Relaxed surfaces of NaBiSe2 (C2/c)

Miller indices refer to the conventional cell with roughly a = 8.4 Å, b = 8.4 Å, c = 7.3 Å, beta = 124.9°. A slab's termination, or an adsorbate's site, needn't be the most stable one. Unless it was free, the lattice is the bulk crystal's, which may come from another functional.

A (110) slab (6 Bi, 6 Na and 12 Se atoms), relaxed in r2SCAN+rVV10:
24
Lattice="5.9172 0 0 2.8731 6.6931 0 0 0 29.4617" pbc="T T F"
Se 5.813 4.786 7.429
Na 2.852 4.856 7.531
Se 5.788 0.89 8.558
Bi 3.027 0.632 8.858
Bi 5.719 3.471 9.797
Se 2.941 3.381 10.03
Se 5.81 6.142 11.247
Na 2.859 6.181 11.32
Na 2.94 2.144 12.726
Se 5.906 2.173 12.828
Se 2.867 4.952 14.042
Bi 5.982 4.804 14.242
Bi 5.819 0.903 15.22
Se 3.017 0.756 15.42
Se 5.894 3.534 16.634
Na 2.943 3.563 16.735
Na 5.897 6.22 18.141
Se 2.947 6.259 18.214
Se 2.942 2.327 19.431
Bi 6.081 2.236 19.665
Bi 2.856 5.076 20.604
Se 6.013 4.818 20.903
Na 3.031 0.851 21.931
Se 5.987 0.922 22.032

A (22-1) slab (8 Bi, 8 Na and 16 Se atoms), relaxed in r2SCAN+rVV10 with the first 16 atoms held:
32
Lattice="5.9172 0 0 -0.1252 12.0696 0 0 0 23.9291" pbc="T T F"
Bi 5.809 4.602 10.368
Se -0.051 7.545 10.423
Se 5.895 1.661 10.455
Se 3.032 4.528 10.516
Na 2.921 7.621 10.469
Na -0.036 10.638 10.501
Se 2.936 10.714 10.548
Bi 3.118 1.587 10.602
Bi 2.811 10.668 13.327
Se 2.993 1.541 13.381
Na 0.048 1.617 13.428
Se 2.897 7.727 13.413
Na 3.008 4.635 13.46
Se 0.063 4.71 13.506
Se 0.034 10.594 13.474
Bi 0.12 7.653 13.561
Se 2.83 7.704 7.498
Se 0.045 10.584 7.538
Na 0.011 1.592 7.575
Na 2.949 4.625 7.607
Se -0.006 4.652 7.644
Bi 0.149 7.611 7.715
Se 2.962 1.518 7.755
Bi 2.73 10.735 7.79
Bi 3.199 1.52 16.139
Bi 5.78 4.644 16.215
Se 2.967 10.737 16.174
Se 0.018 7.603 16.286
Na 2.98 7.63 16.322
Se 5.884 1.671 16.391
Se 3.099 4.551 16.431
Na 0.001 10.663 16.354

A (001) slab (6 Bi, 6 Na and 12 Se atoms), relaxed in r2SCAN+rVV10:
24
Lattice="5.9172 0 0 0.0457 5.917 0 0 0 30.057" pbc="T T F"
Se 1.341 5.902 7.383
Na 1.37 2.946 7.521
Se 4.307 2.86 7.607
Bi 4.623 0.068 7.656
Bi 4.232 2.98 10.434
Se 4.466 5.834 10.401
Na 1.495 5.907 10.399
Se 1.501 2.947 10.609
Se 4.401 2.932 13.425
Bi 1.661 3.065 13.545
Se 1.502 5.843 13.578
Na 4.475 5.902 13.598
Na 4.531 2.91 16.459
Se 1.588 2.969 16.479
Bi 1.429 5.747 16.512
Se 4.606 5.88 16.632
Se 1.589 5.866 19.448
Bi 4.775 5.833 19.623
Na 1.595 2.906 19.658
Se 4.541 2.979 19.656
Se 4.654 0.035 22.45
Bi 4.339 2.828 22.401
Na 1.72 5.867 22.536
Se 1.749 2.91 22.674
